Relaxed crystal structures

Na6ZrO5 (I4mm), relaxed in r2SCAN:
{"group": "I4mm", "cell": {"a": 7.651, "c": 5.428}, "sites": [["Na", "4b", 0, 0.5, 0], ["Na", "8c", 0.1989, 0.1989, 0.1023], ["Zr", "2a", 0, 0, 0.6556], ["O", "2a", 0, 0, 0.2896], ["O", "8d", 0.2643, 0, 0.7592]]}

ZrTiO4 (Pnc2), relaxed in r2SCAN:
{"group": "Pnc2", "cell": {"a": 5.027, "b": 4.817, "c": 5.626}, "sites": [["Zr", "2a", 0, 0, 0.19], ["Ti", "2b", 0.5, 0, 0.811], ["O", "4c", 0.1857, 0.2922, 0.3905], ["O", "4c", 0.3341, 0.7464, 0.6102]]}

YbZrO3 (R3c), relaxed in r2SCAN:
{"group": "R3c", "cell": {"a": 5.645, "c": 14.463}, "sites": [["Yb", "6a", 0, 0, 0.29], ["Zr", "6a", 0, 0, 0.0115], ["O", "18b", 0.0689, 0.3504, 0.0808]]}
